Relaxed surfaces of RbGa2Ge (I4/mmm)

Miller indices refer to the conventional cell with roughly a = 6.2 Å, c = 13.5 Å. A slab's termination, or an adsorbate's site, needn't be the most stable one. Unless it was free, the lattice is the bulk crystal's, which may come from another functional.

A (001) slab (8 Ga, 4 Ge and 4 Rb atoms), relaxed in r2SCAN+rVV10:
16
Lattice="6.0304 0 0 0 6.0304 0 0 0 30.1529" pbc="T T F"
Rb 0 3.015 8.258
Ge 0 0 9.614
Ga 1.809 0 11.46
Ga 4.221 0 11.46
Ga 0 1.796 11.542
Ga 0 4.235 11.542
Ge 0 0 13.375
Rb 3.015 0 15.052
Rb 0 3.015 15.101
Ge 3.015 3.015 16.777
Ga 3.015 1.219 18.611
Ga 3.015 4.811 18.611
Ga 1.206 3.015 18.693
Ga 4.825 3.015 18.693
Ge 3.015 3.015 20.539
Rb 3.015 0 21.895

A (103) slab (12 Ga, 6 Ge and 6 Rb atoms), relaxed in r2SCAN+rVV10 with the first 11 atoms held:
24
Lattice="6.0304 0 0 -3.0152 11.5156 0 0 0 27.6321" pbc="T T F"
Rb 3.015 1.878 11.682
Ga 0 7.405 11.864
Ge 0 9.978 12.218
Ge 0 2.926 13.012
Ga 0 5.499 13.366
Rb 3.015 11.025 13.548
Ga 1.802 4.083 14.481
Ga 4.228 4.083 14.481
Rb 0 8.657 15.414
Ga 0 2.668 15.596
Ge 0 5.241 15.95
Rb 3.015 9.488 7.647
Ge 0 7.778 9.214
Ga 0 10.47 9.557
Rb 0 4.542 9.927
Ga -1.774 8.879 10.755
Ga 1.774 8.879 10.755
Ga 0 0.712 17.014
Ge 3.015 9.762 16.951
Rb 3.015 5.637 17.768
Ga -1.169 10.021 18.641
Ga 1.169 10.021 18.641
Ge 0 0.012 19.332
Ga 3.015 8.716 19.652
